Relaxed structures from a DFT study of an N vacancy near the interface of Si3N4 on the polar faces of GaN

They can include metastable forms and reference structures, such as a clean host or a free molecule. Learned potentials proposed many of the starting structures, and made any amorphous part.

A periodic cell (Ga75H21N145Si50, charge -2, net moment 1 μB), relaxed in r2SCAN:
291
Lattice="11.4786 0 0 -0.4415 11.4701 0 -0.2932 -0.2245 23.9293" pbc="T T T"
H 7.185 10.333 0.022
N 10.164 1.221 0.422
N 0.034 6.621 0.539
N 9.184 4.401 0.671
N 6.126 4.98 0.747
N 1.682 0.432 0.841
N 6.984 1.97 0.79
N 3.833 2.716 0.833
N 0.757 3.557 0.83
N 2.16 8.861 0.829
N 10.532 9.633 0.777
N 4.308 11.094 0.789
N 3.051 5.781 0.855
N 8.294 7.36 0.912
N 5.254 8.081 0.886
N 7.405 10.409 1.005
Ga 8.736 2.494 1.239
Ga 10.128 7.837 1.342
Ga 9.223 10.977 1.306
Ga 0.389 1.673 1.357
Ga 5.686 3.177 1.408
Ga 10.946 4.872 1.415
Ga 7.842 5.563 1.445
Ga 4.746 6.264 1.409
Ga 1.777 7.034 1.366
Ga 0.83 10.185 1.385
Ga 6.525 0.286 1.464
Ga 3.367 0.904 1.456
Ga 2.574 4.091 1.457
Ga 3.908 9.343 1.494
Ga 6.989 8.619 1.552
N 0.336 1.758 3.333
N 8.774 2.526 3.263
N 10.95 4.849 3.336
N 1.676 7.107 3.348
N 10.086 7.861 3.306
N 9.198 10.953 3.288
N 6.513 0.218 3.409
N 3.456 0.968 3.405
N 5.634 3.282 3.365
N 2.551 4.024 3.402
N 7.854 5.569 3.369
N 4.795 6.335 3.381
N 3.89 9.381 3.411
N 0.794 10.138 3.359
N 6.979 8.629 3.457
Ga 1.66 0.469 3.984
Ga 10.066 1.257 3.98
Ga 6.994 2.021 3.965
Ga 3.881 2.758 4.028
Ga 0.783 3.53 3.996
Ga 9.19 4.288 3.981
Ga 6.083 5.052 4.023
Ga 3.005 5.828 3.991
Ga -0.071 6.621 4.016
Ga 8.33 7.354 4.016
Ga 2.102 8.879 4.024
Ga 10.506 9.663 3.972
Ga 7.436 10.444 4.007
Ga 5.207 8.101 4.064
Ga 4.323 11.175 4.059
N 10.057 1.258 5.943
N 6.973 2.022 5.936
N 9.186 4.313 5.936
N 10.494 9.676 5.932
N 1.657 0.492 5.954
N 3.872 2.783 5.978
N 0.782 3.552 5.951
N 6.082 5.07 5.968
N 2.992 5.845 5.958
N -0.091 6.619 5.964
N 8.308 7.374 5.959
N 5.192 8.128 6
N 2.101 8.908 5.97
N 7.416 10.44 5.959
N 4.311 11.188 6
Ga 6.526 0.242 6.601
Ga 3.417 1.002 6.614
Ga 0.342 1.772 6.605
Ga 8.731 2.53 6.583
Ga 5.642 3.282 6.6
Ga 2.547 4.064 6.61
Ga 10.95 4.83 6.597
Ga 7.852 5.587 6.575
Ga 4.751 6.337 6.622
Ga 1.681 7.127 6.614
Ga 10.068 7.906 6.603
Ga 6.968 8.654 6.59
Ga 3.858 9.404 6.628
Ga 0.775 10.183 6.614
Ga 9.179 10.946 6.598
N 8.716 2.551 8.537
N 7.835 5.608 8.515
N 6.945 8.664 8.538
N 6.503 0.241 8.561
N 3.411 1.02 8.562
N 0.336 1.795 8.567
N 5.628 3.289 8.553
N 2.542 4.081 8.572
N 10.956 4.852 8.553
N 4.744 6.341 8.577
N 1.679 7.157 8.563
N 10.059 7.939 8.552
N 3.84 9.406 8.571
N 0.764 10.2 8.576
N 9.158 10.959 8.552
Ga 9.171 4.351 9.136
Ga 8.288 7.395 9.142
Ga 1.654 0.508 9.234
Ga 10.043 1.274 9.175
Ga 6.953 2.024 9.188
Ga 3.857 2.8 9.221
Ga 0.794 3.57 9.239
Ga 6.086 5.066 9.182
Ga 2.964 5.864 9.237
Ga -0.088 6.661 9.166
Ga 5.179 8.138 9.181
Ga 7.393 10.44 9.188
Ga 4.273 11.192 9.185
Ga 2.075 8.939 9.272
Ga 10.487 9.725 9.259
N 10.015 1.289 11.112
N 9.172 4.395 11.064
N 6.095 5.036 11.14
N -0.083 6.711 11.094
N 8.288 7.412 11.062
N 5.171 8.118 11.13
N 4.229 11.158 11.119
N 1.647 0.542 11.164
N 6.956 2.008 11.157
N 3.856 2.815 11.175
N 0.794 3.603 11.234
N 2.944 5.892 11.193
N 2.052 8.978 11.243
N 10.446 9.786 11.244
N 7.36 10.435 11.156
Ga 6.424 0.206 11.722
Ga 8.74 2.61 11.684
Ga 10.94 4.937 11.665
Ga 7.836 5.653 11.747
Ga 4.747 6.31 11.74
Ga 10.043 7.959 11.738
Ga 6.945 8.63 11.731
Ga 3.403 1.015 11.836
Ga 0.305 1.786 11.812
Ga 5.628 3.252 11.782
Ga 3.849 9.367 11.811
Ga 9.068 11.04 11.828
Ga 2.57 4.114 11.933
Ga 1.638 7.196 11.888
Ga 0.733 10.304 12.056
H 0.171 1.584 13.346
H 3.586 1.05 13.409
N 8.953 2.947 13.538
N 6.105 0.023 13.567
N 10.822 5.234 13.613
N 4.971 6.15 13.637
N 9.954 7.834 13.637
N 6.946 8.286 13.622
N 8.082 5.757 13.671
N 2.966 4.281 13.807
N 1.353 7.376 13.819
N 9.03 -0.044 13.905
N 5.594 3.137 13.876
N 3.979 8.796 13.867
H 0.022 4.57 14.02
H 6.572 3.391 14.067
Si 9.175 4.559 14.102
Si 8.371 7.411 14.17
Si 5.437 7.658 14.242
H 4.274 9.72 14.223
Si -0.237 6.895 14.295
H 0.507 2.627 14.411
Si 4.566 4.662 14.364
H 9.328 10.894 14.412
Si 5.656 1.336 14.641
Si 0.906 10.482 14.582
Si 6.973 11.15 14.621
Si 8.887 1.682 14.68
Si 2.32 8.494 14.778
N 0.609 3.346 15.134
N 1.625 0.621 15.308
N 7.316 1.354 15.296
Si 2.225 3.844 15.275
N 10.873 10.417 15.568
N 10.207 1.726 15.795
N 3.394 2.631 15.822
N 9.262 4.235 15.758
N 4.71 0.394 15.93
N 5.69 7.631 15.943
N 8.477 7.822 15.877
N 6.625 10.145 15.937
N -0.371 6.763 16.031
Si 0.003 0.624 16.111
N 4.717 4.77 16.092
Si 3.016 1.032 16.244
Si 10.685 3.352 16.16
H 9.132 5.011 16.396
N 1.99 5.211 16.398
N 2.804 7.998 16.377
Si 7.057 8.555 16.462
Si 9.839 7.578 16.908
Si 4.532 3.261 16.969
Si 4.411 7.884 16.999
Si 5.319 10.817 16.954
H 6.463 2.037 17.089
Si 3.483 5.349 17.22
Si 0.537 5.713 17.153
Si -0.11 10.122 17.249
N 1.52 10.26 17.362
N -0.363 4.154 17.596
N 4.363 9.519 17.635
N 5.716 2.318 17.729
N -0.187 0.249 17.838
H 6.855 6.008 17.84
Si 2.61 9.177 17.793
N 2.533 1.348 17.869
N 10.431 8.885 17.901
N 9.438 6.404 18.09
N 6.904 0.088 18.194
N 3.511 3.945 18.188
N 4.148 6.611 18.154
N 7.138 8.725 18.171
H 2.134 0.523 18.302
H 8.773 2.097 18.596
N 0.666 6.686 18.612
Si 7.971 5.952 18.795
Si 2.676 2.678 18.912
Si 7.423 10.321 18.892
Si 10.097 3.839 19.028
N 9.677 2.16 19.059
Si 5.94 1.229 19.161
Si 10.415 0.633 19.293
N 8.384 4.379 19.331
Si 10.613 6.472 19.372
N 2.246 8.723 19.49
N 9.037 10.622 19.471
Si 10.187 9.261 19.59
Si 6.545 8.086 19.736
Si 4.323 6.219 19.864
N 5.01 -0.115 19.97
N 1.327 2.978 19.966
Si 1.658 7.186 19.998
N 3.849 2.24 20.081
N 10.955 4.924 20.068
N 5.467 4.846 20.175
N 2.61 5.776 20.315
N 7.543 6.818 20.25
N 9.943 7.746 20.298
N 4.951 7.87 20.321
N 6.682 9.716 20.329
N 6.43 2.426 20.377
Si 7.139 3.996 20.432
N 2.18 0.269 20.522
Si 1.151 4.595 20.619
N 0.021 9.846 20.585
Si 1.764 10.006 20.613
Si 4.918 3.312 20.745
Si 3.805 0.699 20.801
Si 4.818 9.693 20.833
Si 1.15 1.547 21.042
N 11.012 0.904 21.077
H -0.349 10.676 21.067
Si 8.743 7.347 21.459
H 0.202 8.186 21.523
N 0.73 7.314 21.585
N 3.182 9.854 21.727
Si 7.303 10.06 21.924
N 8.393 0.252 22.122
N 7.376 4.273 22.169
N 0.785 4.788 22.325
N 8.246 8.71 22.322
N 4.52 3.609 22.396
N 9.57 5.994 22.35
N 5.574 10.129 22.424
H 7.592 0.795 22.467
N 4.11 0.927 22.475
Si 9.836 1.223 22.457
N 1.682 2.262 22.532
N 10.129 3.003 22.501
H 5.501 6.095 22.539
Si -0.146 6.2 22.657
Si 8.981 4.37 22.826
Si 5.792 4.7 22.925
Si 3.432 2.384 23.043
Si 0.383 3.313 23.038
Si 4.086 10.818 22.973
H 1.928 8.637 23.737
H 10.169 9.393 23.684
H 7.951 7.304 23.831
H 4.995 7.915 23.795

A periodic cell (Ga75H21N145Si50, charge +1), relaxed in r2SCAN:
291
Lattice="11.4786 0 0 -0.4415 11.4701 0 -0.2932 -0.2245 23.9293" pbc="T T T"
H 7.196 10.329 0.031
N 10.16 1.223 0.447
N 0.031 6.62 0.551
N 9.182 4.395 0.689
N 1.683 0.432 0.845
N 6.988 1.967 0.793
N 3.838 2.713 0.844
N 0.759 3.557 0.842
N 6.125 4.978 0.755
N 2.162 8.859 0.834
N 10.535 9.633 0.784
N 4.304 11.095 0.8
N 3.052 5.779 0.856
N 8.298 7.354 0.924
N 5.257 8.08 0.889
N 7.408 10.408 1.015
Ga 8.732 2.497 1.251
Ga 10.127 7.838 1.346
Ga 9.225 10.969 1.313
Ga 0.397 1.675 1.366
Ga 5.69 3.174 1.412
Ga 10.947 4.87 1.42
Ga 4.746 6.263 1.407
Ga 1.781 7.032 1.366
Ga 0.835 10.183 1.387
Ga 6.527 0.283 1.463
Ga 3.366 0.903 1.464
Ga 2.579 4.09 1.461
Ga 7.84 5.559 1.452
Ga 3.91 9.338 1.497
Ga 6.991 8.616 1.553
N 0.345 1.755 3.34
N 8.781 2.52 3.267
N 10.956 4.845 3.337
N 10.093 7.858 3.309
N 9.206 10.948 3.294
N 6.521 0.215 3.408
N 3.461 0.964 3.411
N 5.644 3.276 3.369
N 2.56 4.019 3.403
N 7.861 5.561 3.373
N 4.803 6.33 3.379
N 1.684 7.102 3.351
N 3.897 9.376 3.414
N 0.802 10.135 3.364
N 6.988 8.625 3.457
Ga 1.668 0.464 3.984
Ga 10.074 1.253 3.977
Ga 7 2.015 3.962
Ga 3.889 2.755 4.023
Ga 0.793 3.529 3.99
Ga 9.198 4.284 3.977
Ga 6.089 5.047 4.019
Ga 3.015 5.822 3.982
Ga -0.062 6.616 4.008
Ga 8.335 7.347 4.007
Ga 2.11 8.875 4.018
Ga 10.515 9.659 3.967
Ga 7.439 10.438 3.999
Ga 4.332 11.171 4.05
Ga 5.217 8.095 4.054
N 10.067 1.255 5.938
N 6.986 2.016 5.934
N 0.794 3.549 5.946
N 9.198 4.306 5.931
N 3.007 5.834 5.95
N 8.317 7.367 5.949
N 10.505 9.67 5.934
N 1.668 0.485 5.962
N 3.884 2.777 5.974
N 6.093 5.063 5.963
N -0.081 6.609 5.956
N 5.208 8.119 5.989
N 2.114 8.9 5.972
N 7.425 10.436 5.951
N 4.326 11.184 5.991
Ga 6.537 0.237 6.592
Ga 3.44 0.997 6.597
Ga 0.351 1.773 6.586
Ga 8.742 2.527 6.576
Ga 5.654 3.277 6.589
Ga 2.56 4.057 6.599
Ga 10.961 4.821 6.587
Ga 7.863 5.579 6.561
Ga 4.765 6.331 6.609
Ga 1.694 7.109 6.589
Ga 10.076 7.89 6.577
Ga 6.981 8.648 6.576
Ga 3.883 9.399 6.601
Ga 0.788 10.174 6.597
Ga 9.183 10.945 6.575
N 8.736 2.543 8.531
N 5.645 3.282 8.544
N 10.971 4.84 8.545
N 7.854 5.598 8.501
N 1.696 7.126 8.539
N 10.07 7.914 8.529
N 6.966 8.659 8.524
N 3.878 9.399 8.542
N 9.164 10.961 8.534
N 6.515 0.234 8.558
N 3.442 1.013 8.552
N 0.347 1.796 8.555
N 2.558 4.067 8.566
N 4.762 6.336 8.563
N 0.783 10.185 8.596
Ga 9.185 4.345 9.127
Ga -0.072 6.645 9.148
Ga 8.295 7.381 9.126
Ga 1.682 0.537 9.159
Ga 10.058 1.271 9.165
Ga 6.971 2.021 9.171
Ga 3.879 2.796 9.209
Ga 0.811 3.57 9.233
Ga 6.103 5.063 9.16
Ga 2.993 5.847 9.223
Ga 5.205 8.13 9.174
Ga 2.141 8.889 9.184
Ga 10.46 9.695 9.169
Ga 7.402 10.433 9.174
Ga 4.292 11.174 9.188
N 8.304 7.408 11.046
N 1.674 0.541 11.137
N 10.041 1.284 11.109
N 6.978 2.009 11.143
N 9.19 4.391 11.056
N 6.113 5.039 11.114
N -0.067 6.701 11.076
N 5.197 8.118 11.112
N 7.386 10.434 11.145
N 4.244 11.134 11.127
N 3.874 2.801 11.172
N 0.815 3.587 11.238
N 2.972 5.882 11.181
N 2.118 8.924 11.185
N 10.438 9.764 11.212
Ga 0.779 10.216 11.437
Ga 6.444 0.206 11.691
Ga 8.759 2.611 11.677
Ga 5.651 3.267 11.736
Ga 10.954 4.927 11.66
Ga 7.848 5.652 11.735
Ga 4.775 6.319 11.741
Ga 10.047 7.92 11.733
Ga 6.962 8.627 11.722
Ga 3.446 1.001 11.839
Ga 0.316 1.782 11.822
Ga 9.072 11.052 11.825
Ga 2.597 4.112 11.927
Ga 1.656 7.152 11.873
Ga 3.903 9.346 11.91
H 3.526 1.049 13.409
H 0.248 1.514 13.352
N 8.996 2.951 13.532
N 6.164 0.123 13.55
N 10.831 5.25 13.608
N 5.067 6.146 13.622
N 9.95 7.857 13.631
N 6.953 8.329 13.617
N 8.097 5.767 13.656
N 2.991 4.324 13.804
N 1.337 7.374 13.783
N 3.955 8.694 13.787
N 9.054 -0.028 13.913
N 5.646 3.19 13.871
H 6.613 3.51 14.033
H 0.036 4.593 14.013
Si 9.192 4.575 14.092
Si 8.36 7.428 14.161
Si 5.4 7.721 14.205
Si -0.247 6.915 14.293
H 0.517 2.636 14.408
Si 4.593 4.715 14.364
H 9.351 10.909 14.415
Si 5.814 1.476 14.558
Si 2.465 8.38 14.65
Si 6.994 11.162 14.624
Si 8.931 1.7 14.684
N 0.623 3.351 15.132
H 4.05 11.084 15.159
N 7.367 1.386 15.333
Si 2.223 3.906 15.258
N 1.636 0.605 15.42
Si 1.102 10.324 15.362
N 9.271 4.249 15.748
N 10.814 10.458 15.665
N 4.696 0.362 15.844
N 10.22 1.747 15.836
N 3.406 2.699 15.813
N 5.7 7.653 15.918
N 8.476 7.829 15.876
N 6.635 10.169 15.946
N -0.378 6.789 16.038
N 4.725 4.814 16.102
Si -0.016 0.656 16.185
Si 10.696 3.384 16.165
Si 2.992 1.168 16.271
N 2.838 7.948 16.318
H 9.109 5.011 16.394
N 1.978 5.231 16.405
Si 7.057 8.559 16.456
Si 9.808 7.556 16.924
Si 4.545 3.314 16.973
Si 4.433 7.885 16.973
Si 5.383 10.791 17.025
H 6.459 2.026 17.099
N 1.36 9.998 17.095
Si 3.47 5.382 17.227
Si 0.522 5.732 17.161
Si -0.318 10.127 17.346
N -0.36 4.166 17.605
N 4.299 9.55 17.58
N 5.639 2.231 17.675
Si 2.572 9.093 17.739
H 6.839 6.012 17.841
N -0.145 0.264 17.948
N 2.559 1.34 17.898
N 10.308 8.87 17.978
N 9.423 6.387 18.103
N 6.893 0.098 18.226
N 3.51 3.962 18.19
N 4.135 6.644 18.159
N 7.095 8.749 18.171
H 2.06 0.571 18.322
N 0.638 6.715 18.612
H 8.74 2.104 18.694
Si 7.949 5.948 18.806
Si 2.693 2.697 18.94
Si 7.413 10.325 18.929
Si 10.088 3.849 19.038
N 9.675 2.169 19.087
Si 5.886 1.234 19.186
N 8.376 4.38 19.338
Si 10.394 0.652 19.39
Si 10.594 6.471 19.389
N 2.175 8.776 19.44
N 9.016 10.64 19.524
Si 6.525 8.089 19.748
Si 10.134 9.253 19.68
Si 4.311 6.23 19.875
N 4.989 -0.135 19.974
N 1.347 2.985 19.986
Si 1.63 7.207 19.996
N 3.888 2.219 20.06
N 10.956 4.927 20.074
N 5.456 4.852 20.176
N 2.594 5.802 20.302
N 7.522 6.819 20.256
N 9.923 7.724 20.342
N 4.924 7.885 20.322
N 6.43 2.434 20.361
Si 7.14 3.998 20.447
N 6.67 9.713 20.35
N 2.161 0.277 20.514
Si 1.148 4.608 20.632
N -0.005 9.85 20.628
Si 1.741 10.017 20.641
Si 3.792 0.686 20.811
Si 4.92 3.318 20.755
Si 4.801 9.686 20.852
N 11.007 0.907 21.124
Si 1.147 1.556 21.067
H -0.365 10.684 21.113
Si 8.714 7.327 21.489
H 0.189 8.191 21.546
N 0.724 7.324 21.591
N 3.157 9.85 21.732
Si 7.286 10.056 21.948
N 8.382 0.249 22.155
N 7.37 4.268 22.18
N 0.783 4.793 22.334
N 8.228 8.703 22.338
N 4.513 3.606 22.4
N 9.56 5.983 22.369
N 5.552 10.123 22.436
H 7.584 0.785 22.521
N 4.095 0.922 22.479
Si 9.816 1.231 22.501
N 1.682 2.265 22.549
N 10.126 3.003 22.521
H 5.495 6.095 22.545
Si -0.153 6.201 22.669
Si 8.975 4.363 22.845
Si 5.786 4.701 22.935
Si 4.071 10.816 22.989
Si 3.431 2.383 23.057
Si 0.383 3.32 23.052
H 1.93 8.634 23.742
H 10.172 9.391 23.692
H 7.951 7.296 23.843
H 4.998 7.914 23.799

A periodic cell (Ga75H21N145Si50, charge -1), relaxed in r2SCAN:
291
Lattice="11.4786 0 0 -0.4415 11.4701 0 -0.2932 -0.2245 23.9293" pbc="T T T"
H 7.191 10.33 0.025
N 10.162 1.221 0.437
N 0.033 6.616 0.551
N 9.188 4.396 0.681
N 6.99 1.966 0.803
N 3.838 2.711 0.839
N 0.761 3.553 0.836
N 6.128 4.977 0.753
N 2.163 8.857 0.832
N 10.535 9.63 0.781
N 4.311 11.091 0.792
N 1.685 0.429 0.852
N 3.053 5.776 0.865
N 8.298 7.353 0.918
N 5.258 8.078 0.89
N 7.409 10.406 1.01
Ga 8.741 2.493 1.237
Ga 10.129 7.834 1.341
Ga 9.225 10.972 1.305
Ga 0.394 1.672 1.359
Ga 5.689 3.174 1.408
Ga 10.952 4.868 1.416
Ga 7.843 5.556 1.446
Ga 4.749 6.26 1.408
Ga 1.78 7.029 1.367
Ga 0.835 10.18 1.385
Ga 6.527 0.279 1.462
Ga 3.372 0.9 1.456
Ga 2.579 4.084 1.46
Ga 3.912 9.34 1.493
Ga 6.993 8.615 1.551
N 0.341 1.753 3.337
N 8.781 2.518 3.265
N 10.955 4.844 3.337
N 10.091 7.855 3.306
N 9.203 10.947 3.291
N 6.518 0.211 3.41
N 3.462 0.961 3.407
N 5.64 3.275 3.37
N 2.558 4.016 3.405
N 7.86 5.56 3.372
N 4.801 6.329 3.382
N 1.68 7.101 3.351
N 3.895 9.375 3.412
N 0.8 10.132 3.361
N 6.985 8.623 3.457
Ga 1.667 0.463 3.984
Ga 10.073 1.25 3.982
Ga 6.998 2.012 3.962
Ga 3.886 2.75 4.03
Ga 0.79 3.525 3.996
Ga 9.196 4.281 3.979
Ga 6.087 5.045 4.022
Ga 3.01 5.821 3.988
Ga -0.065 6.615 4.016
Ga 8.334 7.346 4.013
Ga 2.107 8.873 4.023
Ga 10.512 9.657 3.97
Ga 7.439 10.437 4.005
Ga 5.212 8.095 4.062
Ga 4.328 11.168 4.06
N 10.062 1.251 5.943
N 6.98 2.012 5.935
N 0.788 3.545 5.949
N 9.191 4.303 5.932
N 10.498 9.669 5.927
N 1.664 0.485 5.954
N 3.877 2.772 5.981
N 6.087 5.06 5.966
N 2.997 5.836 5.955
N -0.086 6.611 5.961
N 8.313 7.367 5.954
N 5.197 8.119 5.996
N 2.106 8.9 5.968
N 7.421 10.434 5.957
N 4.317 11.18 6
Ga 6.529 0.232 6.604
Ga 3.425 0.992 6.62
Ga 0.35 1.766 6.604
Ga 8.736 2.522 6.584
Ga 5.647 3.273 6.6
Ga 2.553 4.057 6.611
Ga 10.957 4.822 6.595
Ga 7.856 5.579 6.571
Ga 4.755 6.328 6.62
Ga 1.688 7.119 6.614
Ga 10.074 7.898 6.6
Ga 6.973 8.645 6.585
Ga 3.863 9.396 6.629
Ga 0.781 10.175 6.612
Ga 9.184 10.937 6.595
N 8.722 2.541 8.536
N 10.963 4.842 8.545
N 7.842 5.599 8.506
N 10.066 7.928 8.543
N 6.952 8.653 8.528
N 9.165 10.949 8.545
N 6.506 0.229 8.569
N 3.423 1.004 8.569
N 0.344 1.786 8.563
N 5.636 3.275 8.552
N 2.55 4.07 8.57
N 4.751 6.327 8.568
N 1.686 7.145 8.556
N 3.846 9.394 8.566
N 0.771 10.191 8.568
Ga 9.178 4.347 9.132
Ga 8.295 7.385 9.138
Ga 1.661 0.496 9.237
Ga 10.053 1.264 9.17
Ga 6.959 2.014 9.187
Ga 3.863 2.789 9.223
Ga 0.801 3.563 9.241
Ga 6.092 5.057 9.18
Ga 2.972 5.857 9.243
Ga -0.08 6.652 9.166
Ga 5.183 8.125 9.181
Ga 7.402 10.424 9.179
Ga 4.274 11.167 9.205
Ga 2.082 8.927 9.276
Ga 10.496 9.712 9.254
N 10.023 1.28 11.104
N 9.18 4.39 11.054
N 6.103 5.019 11.13
N -0.081 6.703 11.086
N 8.292 7.403 11.053
N 5.181 8.098 11.111
N 1.657 0.535 11.163
N 6.963 1.994 11.172
N 3.863 2.803 11.177
N 0.8 3.597 11.231
N 2.952 5.886 11.193
N 2.046 8.968 11.225
N 10.451 9.774 11.23
N 7.368 10.424 11.151
N 4.241 11.121 11.151
Ga 6.437 0.196 11.667
Ga 8.758 2.61 11.675
Ga 10.946 4.934 11.669
Ga 7.839 5.647 11.746
Ga 10.046 7.948 11.741
Ga 6.944 8.61 11.729
Ga 3.411 1 11.836
Ga 0.317 1.779 11.812
Ga 5.629 3.249 11.784
Ga 4.757 6.301 11.756
Ga 9.083 11.025 11.806
Ga 2.578 4.114 11.938
Ga 1.64 7.193 11.902
Ga 3.833 9.29 11.886
Ga 0.741 10.289 12.063
H 0.168 1.576 13.342
H 3.641 1.048 13.412
N 8.972 2.954 13.521
N 6.073 -0.019 13.605
N 10.828 5.241 13.611
N 5.043 6.126 13.633
N 9.94 7.84 13.634
N 6.934 8.311 13.619
N 8.088 5.757 13.661
H 4.919 10.711 13.673
N 2.986 4.279 13.808
N 1.34 7.399 13.811
N 3.958 8.724 13.795
N 9.035 -0.054 13.897
N 5.607 3.123 13.888
H 0.031 4.584 14.022
H 6.588 3.381 14.063
Si 9.187 4.568 14.098
Si 8.353 7.418 14.165
Si 5.371 7.709 14.216
Si -0.236 6.915 14.294
H 0.52 2.626 14.41
Si 4.585 4.678 14.369
H 9.348 10.878 14.383
Si 8.917 1.686 14.649
Si 0.94 10.465 14.585
Si 5.627 1.389 14.707
Si 2.416 8.514 14.71
Si 7.018 11.129 14.672
N 0.62 3.345 15.132
N 7.322 1.343 15.213
N 1.635 0.623 15.298
Si 2.237 3.847 15.274
N -0.591 10.412 15.557
N 10.215 1.722 15.779
N 3.415 2.624 15.82
N 9.264 4.226 15.75
N 4.725 0.404 15.944
N 5.677 7.639 15.926
N 8.469 7.814 15.875
N -0.377 6.759 16.029
N 6.637 10.143 15.963
Si 0.013 0.617 16.098
N 4.719 4.771 16.098
Si 10.693 3.35 16.156
Si 3.011 1.03 16.252
H 9.127 4.998 16.392
N 1.993 5.21 16.395
N 2.81 8.008 16.356
Si 7.046 8.531 16.465
Si 9.834 7.573 16.905
Si 4.535 3.269 16.981
Si 4.407 7.89 16.986
Si 5.316 10.808 16.973
H 6.491 2.073 17.127
Si 0.538 5.716 17.146
Si 3.482 5.358 17.22
Si -0.108 10.118 17.242
N 1.521 10.272 17.366
N -0.362 4.151 17.594
N 4.36 9.521 17.645
N 5.722 2.332 17.743
N -0.192 0.247 17.829
H 6.85 6.005 17.846
Si 2.604 9.172 17.773
N 2.529 1.354 17.871
N 10.43 8.882 17.896
N 9.436 6.401 18.09
N 6.905 0.092 18.198
N 3.506 3.949 18.192
N 4.145 6.619 18.154
N 7.133 8.717 18.174
H 2.127 0.528 18.302
N 0.665 6.683 18.611
H 8.753 2.098 18.659
Si 7.97 5.949 18.798
Si 2.675 2.682 18.918
Si 7.424 10.315 18.893
Si 10.1 3.839 19.027
N 9.683 2.159 19.066
Si 5.94 1.228 19.174
Si 10.415 0.627 19.285
N 8.385 4.376 19.334
Si 10.613 6.469 19.368
N 2.244 8.722 19.483
N 9.037 10.619 19.471
Si 10.189 9.257 19.586
Si 6.543 8.081 19.739
Si 4.319 6.221 19.863
N 5.013 -0.116 19.977
N 1.329 2.977 19.977
Si 1.658 7.186 19.995
N 3.853 2.239 20.081
N 10.955 4.924 20.07
N 5.467 4.846 20.184
N 2.608 5.775 20.318
N 7.543 6.814 20.256
N 9.944 7.743 20.299
N 4.95 7.868 20.328
N 6.684 9.712 20.332
N 6.433 2.425 20.389
Si 7.139 3.998 20.437
N 2.179 0.269 20.525
Si 1.152 4.597 20.621
N 0.022 9.845 20.58
Si 1.764 10.003 20.605
Si 4.919 3.312 20.75
Si 3.804 0.697 20.803
Si 4.817 9.686 20.834
Si 1.15 1.543 21.049
N 11.011 0.899 21.094
H -0.351 10.67 21.068
Si 8.744 7.345 21.459
H 0.199 8.186 21.527
N 0.729 7.315 21.593
N 3.182 9.851 21.727
Si 7.304 10.054 21.926
N 8.395 0.248 22.132
N 7.378 4.272 22.178
N 0.786 4.788 22.331
N 8.249 8.707 22.331
N 4.521 3.607 22.403
N 9.572 5.993 22.359
N 5.576 10.123 22.43
H 7.591 0.791 22.468
N 4.11 0.924 22.48
Si 9.832 1.226 22.452
N 1.684 2.258 22.543
N 10.13 3 22.513
H 5.503 6.098 22.55
Si -0.146 6.199 22.657
Si 8.983 4.37 22.83
Si 5.792 4.7 22.925
Si 3.435 2.381 23.046
Si 0.388 3.313 23.041
Si 4.088 10.813 22.971
H 1.931 8.632 23.74
H 10.168 9.386 23.689
H 7.956 7.298 23.836
H 5 7.912 23.799
